Relaxed crystal structures

HfZrSnO6 (P-31c), relaxed in r2SCAN+rVV10:
{"group": "P-31c", "cell": {"a": 5.284, "c": 9.14}, "sites": [["Hf", "2c", "1/3", "2/3", 0.25], ["Zr", "2b", 0, 0, 0], ["Sn", "2d", "2/3", "1/3", 0.25], ["O", "12i", 0.0024, 0.3355, 0.6294]]}

HfZrSnO6 (Pna21), relaxed in r2SCAN+rVV10:
{"group": "Pna2_1", "cell": {"a": 5.219, "b": 5.702, "c": 14.649}, "sites": [["Sn", "4a", 0.2441, 0.9202, 0], ["Hf", "4a", 0.2328, 0.4289, 0.1651], ["Zr", "4a", 0.2386, 0.9339, 0.3337], ["O", "4a", 0.406, 0.1431, 0.0899], ["O", "4a", 0.0864, 0.1455, 0.9099], ["O", "4a", 0.5654, 0.8541, 0.2577], ["O", "4a", -0.0835, 0.8545, 0.0753], ["O", "4a", 0.4316, 0.1491, 0.4237], ["O", "4a", 0.0581, 0.1471, 0.2405]]}

HfZrSnO6 (P21/c), relaxed in r2SCAN+rVV10:
{"group": "P2_1/c", "cell": {"a": 15.461, "b": 5.05, "c": 5.422, "beta": 96.45}, "sites": [["Hf", "4e", 0.0898, 0.0365, 0.197], ["Zr", "4e", 0.2409, 0.5311, 0.2581], ["Sn", "4e", 0.4188, 0.0184, 0.1649], ["O", "4e", 0.0187, 0.3028, 0.3678], ["O", "4e", 0.3089, 0.8026, 0.0913], ["O", "4e", 0.3539, 0.2892, 0.3526], ["O", "4e", 0.1487, 0.751, 0.445], ["O", "4e", 0.1801, 0.2535, 0.0068], ["O", "4e", 0.4754, 0.7376, 0.4075]]}

HfZrSnO6 (P-1), relaxed in r2SCAN+rVV10:
{"group": "P-1", "cell": {"a": 7.203, "b": 7.407, "c": 17.424, "alpha": 91.29, "beta": 91.7, "gamma": 114.74}, "sites": [["Sn", "2i", 0.1175, 0.9555, 0.0735], ["Sn", "2i", 0.1205, 0.4518, 0.0727], ["Sn", "2i", 0.564, 0.3385, 0.0914], ["Sn", "2i", 0.5752, 0.8504, 0.1013], ["Zr", "2i", 0.7748, 0.268, 0.2545], ["Zr", "2i", 0.8131, 0.7468, 0.2475], ["Zr", "2i", 0.2513, 0.6871, 0.252], ["Zr", "2i", 0.2229, 0.203, 0.261], ["Hf", "2i", 0.4366, 0.6216, 0.4221], ["Hf", "2i", 0.4652, 0.0958, 0.4105], ["Hf", "2i", 0.9087, 0.0305, 0.415], ["Hf", "2i", 0.8776, 0.5524, 0.4266], ["O", "2i", 0.8521, 0.8476, 0.1291], ["O", "2i", 0.0174, 0.1686, 0.031], ["O", "2i", 0.246, 0.7626, 0.1084], ["O", "2i", 0.3912, 0.1158, 0.0126], ["O", "2i", 0.8414, 0.4589, 0.0414], ["O", "2i", 0.66, 0.1344, 0.1414], ["O", "2i", 0.4365, 0.5383, 0.073], ["O", "2i", 0.2909, 0.1839, 0.1475], ["O", "2i", 0.4945, 0.1885, 0.2936], ["O", "2i", 0.6949, 0.4759, 0.1928], ["O", "2i", 0.9056, 0.0726, 0.2821], ["O", "2i", 0.0835, 0.4064, 0.1895], ["O", "2i", 0.5398, 0.7776, 0.215], ["O", "2i", 0.3194, 0.4757, 0.3163], ["O", "2i", 0.1216, 0.8823, 0.2403], ["O", "2i", 0.9418, 0.5502, 0.3083], ["O", "2i", 0.1507, 0.5436, 0.4571], ["O", "2i", 0.3648, 0.8241, 0.3571], ["O", "2i", 0.5605, 0.415, 0.4471], ["O", "2i", 0.7374, 0.7384, 0.3642], ["O", "2i", 0.1946, 0.1112, 0.3807], ["O", "2i", 0.9773, 0.8237, 0.4814], ["O", "2i", 0.7816, 0.2338, 0.3911], ["O", "2i", 0.6066, 0.9119, 0.4729]]}

HfZrSnO6 (P21/c), relaxed in r2SCAN+rVV10:
{"group": "P2_1/c", "cell": {"a": 30.867, "b": 5.09, "c": 5.396, "beta": 92.89}, "sites": [["Sn", "4e", 0.0426, 0.0043, 0.1766], ["Sn", "4e", 0.1269, 0.5107, 0.0368], ["Zr", "4e", 0.2161, 0.0326, 0.8961], ["Zr", "4e", 0.291, 0.5377, 0.933], ["Hf", "4e", 0.3815, 0.0406, 0.7907], ["Hf", "4e", 0.455, 0.5412, 0.8227], ["O", "4e", 0.0173, 0.3213, 0.3597], ["O", "4e", 0.0674, 0.814, 0.4896], ["O", "4e", 0.1025, 0.3188, 0.7201], ["O", "4e", 0.1557, 0.8219, 0.85], ["O", "4e", 0.185, 0.3317, 0.0512], ["O", "4e", 0.2455, 0.7584, 0.1445], ["O", "4e", 0.262, 0.2507, 0.6923], ["O", "4e", 0.3263, 0.8145, 0.76], ["O", "4e", 0.3465, 0.311, 0.9699], ["O", "4e", 0.4097, 0.7547, 0.0369], ["O", "4e", 0.4267, 0.2554, 0.5763], ["O", "4e", 0.4898, 0.8159, 0.6476]]}

HfZrSnO6 (P21/c), relaxed in r2SCAN+rVV10:
{"group": "P2_1/c", "cell": {"a": 5.13, "b": 5.09, "c": 16.183, "beta": 97.46}, "sites": [["Hf", "4e", 0.2733, 0.0271, 0.069], ["Sn", "4e", 0.2602, 0.0202, 0.401], ["Zr", "4e", 0.2752, 0.0492, 0.7385], ["O", "4e", 0.0646, 0.2922, 0.1249], ["O", "4e", 0.0676, 0.3021, 0.458], ["O", "4e", 0.0539, 0.3158, 0.7908], ["O", "4e", 0.4578, 0.7403, 0.1522], ["O", "4e", 0.439, 0.7503, 0.4833], ["O", "4e", 0.4496, 0.7627, 0.8211]]}

HfZrSnO6 (P42nm), relaxed in r2SCAN+rVV10:
{"group": "P4_2nm", "cell": {"a": 4.814, "c": 9.675}, "sites": [["Hf", "2a", 0, 0, 0], ["Zr", "2a", 0, 0, 0.3324], ["Sn", "2a", 0, 0, 0.6661], ["O", "4c", 0.193, 0.193, 0.8311], ["O", "4c", 0.1949, 0.1949, 0.5022], ["O", "4c", 0.1968, 0.1968, 0.1648]]}

HfZrSnO6 (P-1), relaxed in r2SCAN+rVV10:
{"group": "P-1", "cell": {"a": 6.6, "b": 7.397, "c": 19.681, "alpha": 98.62, "beta": 89.14, "gamma": 117.06}, "sites": [["Sn", "2i", 0.3906, 0.3015, 0.0863], ["Sn", "2i", 0.8942, 0.2816, 0.0889], ["Sn", "2i", 0.3901, 0.7954, 0.0815], ["Sn", "2i", 0.8938, 0.789, 0.0865], ["Zr", "2i", 0.7343, 0.9898, 0.2489], ["Zr", "2i", 0.1977, 0.8948, 0.2603], ["Zr", "2i", 0.7062, 0.4445, 0.2384], ["Zr", "2i", 0.2288, 0.4512, 0.2726], ["Hf", "2i", 0.0877, 0.6958, 0.4144], ["Hf", "2i", 0.5547, 0.5969, 0.4242], ["Hf", "2i", 0.0559, 0.1369, 0.4], ["Hf", "2i", 0.5841, 0.1552, 0.4367], ["O", "2i", 0.1188, 0.7475, 0.0165], ["O", "2i", 0.1694, 0.8365, 0.1506], ["O", "2i", 0.2323, 0.4901, 0.087], ["O", "2i", 0.0505, 0.0941, 0.0808], ["O", "2i", 0.5424, 0.1052, 0.0795], ["O", "2i", 0.7503, 0.4905, 0.1059], ["O", "2i", 0.6688, 0.8648, 0.1435], ["O", "2i", 0.6168, 0.7298, 0.0174], ["O", "2i", 0.3988, 0.3778, 0.1894], ["O", "2i", 0.5344, 0.488, 0.3201], ["O", "2i", 0.5202, 0.1275, 0.2467], ["O", "2i", 0.4134, 0.754, 0.2599], ["O", "2i", 0.8437, 0.7602, 0.2373], ["O", "2i", 0.0929, 0.1351, 0.2875], ["O", "2i", 0.0173, 0.5941, 0.3034], ["O", "2i", 0.9234, 0.3058, 0.1972], ["O", "2i", 0.7482, 0.0944, 0.355], ["O", "2i", 0.8922, 0.1923, 0.4826], ["O", "2i", 0.8661, 0.8281, 0.4076], ["O", "2i", 0.7765, 0.4629, 0.4304], ["O", "2i", 0.1973, 0.465, 0.386], ["O", "2i", 0.4479, 0.8292, 0.4523], ["O", "2i", 0.3679, 0.3072, 0.4638], ["O", "2i", 0.2724, 0.9859, 0.3729]]}

HfZrSnO6 (P21/c), no spin, relaxed in r2SCAN+rVV10:
{"group": "P2_1/c", "cell": {"a": 30.904, "b": 5.046, "c": 5.425, "beta": 96.42}, "sites": [["Sn", "4e", 0.0424, 0.0064, 0.2044], ["Sn", "4e", 0.125, 0.5138, 0.3864], ["Zr", "4e", 0.2136, 0.0294, 0.2965], ["Zr", "4e", 0.29, 0.5366, 0.3572], ["Hf", "4e", 0.3806, 0.04, 0.2499], ["Hf", "4e", 0.4549, 0.5407, 0.3068], ["O", "4e", 0.0125, 0.2805, 0.4], ["O", "4e", 0.0715, 0.7355, 0.4477], ["O", "4e", 0.0965, 0.2286, 0.1494], ["O", "4e", 0.1573, 0.7835, 0.1947], ["O", "4e", 0.1797, 0.2991, 0.4657], ["O", "4e", 0.2446, 0.7538, 0.5476], ["O", "4e", 0.2596, 0.2495, 0.1125], ["O", "4e", 0.3262, 0.8046, 0.1905], ["O", "4e", 0.3446, 0.2991, 0.4264], ["O", "4e", 0.4094, 0.7531, 0.5035], ["O", "4e", 0.4261, 0.2541, 0.0526], ["O", "4e", 0.4904, 0.8082, 0.1376]]}

HfZrSnO6 (P21/c), relaxed in r2SCAN+rVV10:
{"group": "P2_1/c", "cell": {"a": 5.137, "b": 15.177, "c": 5.414, "beta": 96.27}, "sites": [["Sn", "4e", 0.2607, 0.0067, 0.1933], ["Hf", "4e", 0.2933, 0.3438, 0.2178], ["Zr", "4e", 0.2451, 0.6767, 0.2019], ["O", "4e", 0.0906, 0.0996, 0.3857], ["O", "4e", 0.0683, 0.4308, 0.3829], ["O", "4e", 0.0289, 0.7653, 0.3726], ["O", "4e", 0.4787, 0.2516, 0.4733], ["O", "4e", 0.443, 0.5817, 0.4439], ["O", "4e", 0.4172, 0.9155, 0.4348]]}
